Relaxed structures from a DFT study of gaseous Nb(NtBu)(OH); name: (tert-butylimido)(hydroxo)niobium

They can include metastable forms and fragments. An ion may have rearranged or come apart. Learned potentials proposed many of the starting structures.

The neutral form of Nb(NtBu)(OH) (4 C, 10 H, 1 N, 1 Nb and 1 O atoms, triplet), relaxed in ωB97X-D3(BJ):
17
pbc="F F F"
Nb -0.499 2.589 -1.111
C 0.752 -1.28 -1.26
C 0.167 -0.37 -0.171
C 1.164 -0.219 0.987
C -1.162 -0.943 0.342
N -0.079 0.934 -0.747
H 1.695 -0.859 -1.644
H 0.955 -2.288 -0.861
H 0.048 -1.372 -2.101
H 0.751 0.445 1.762
H 2.107 0.219 0.625
H 1.384 -1.197 1.445
H -1.886 -1.025 -0.483
H -1.59 -0.284 1.113
H -1.015 -1.944 0.78
O -1.253 3.763 0.206
H -1.539 3.831 1.118

The cation of Nb(NtBu)(OH) (4 C, 10 H, 1 N, 1 Nb and 1 O atoms, charge +1, doublet), relaxed in ωB97X-D3(BJ):
17
pbc="F F F"
Nb -0.045 2.759 -0.874
C 0.515 -1.136 -1.294
C 0.298 -0.263 -0.053
C 1.451 -0.411 0.946
C -1.055 -0.551 0.606
N 0.281 1.132 -0.497
H 1.473 -0.899 -1.781
H 0.534 -2.195 -0.997
H -0.3 -0.997 -2.021
H 1.305 0.244 1.818
H 2.416 -0.169 0.474
H 1.496 -1.451 1.301
H -1.879 -0.409 -0.11
H -1.215 0.103 1.478
H -1.083 -1.594 0.955
O -1.724 3.117 -0.212
H -2.467 2.719 0.261

The anion of Nb(NtBu)(OH) (4 C, 10 H, 1 N, 1 Nb and 1 O atoms, charge -1, quartet), relaxed in ωB97X-D3(BJ):
17
pbc="F F F"
Nb -0.613 2.619 -0.806
C 0.735 -1.265 -1.297
C 0.178 -0.442 -0.117
C 1.232 -0.402 1.007
C -1.097 -1.13 0.415
N -0.126 0.884 -0.553
H 1.641 -0.777 -1.69
H 0.984 -2.302 -1.002
H -0.009 -1.292 -2.11
H 0.845 0.182 1.858
H 2.141 0.102 0.641
H 1.503 -1.415 1.363
H -1.862 -1.149 -0.377
H -1.503 -0.552 1.261
H -0.903 -2.167 0.751
O -1.387 4.303 -0.034
H -1.758 4.803 0.689
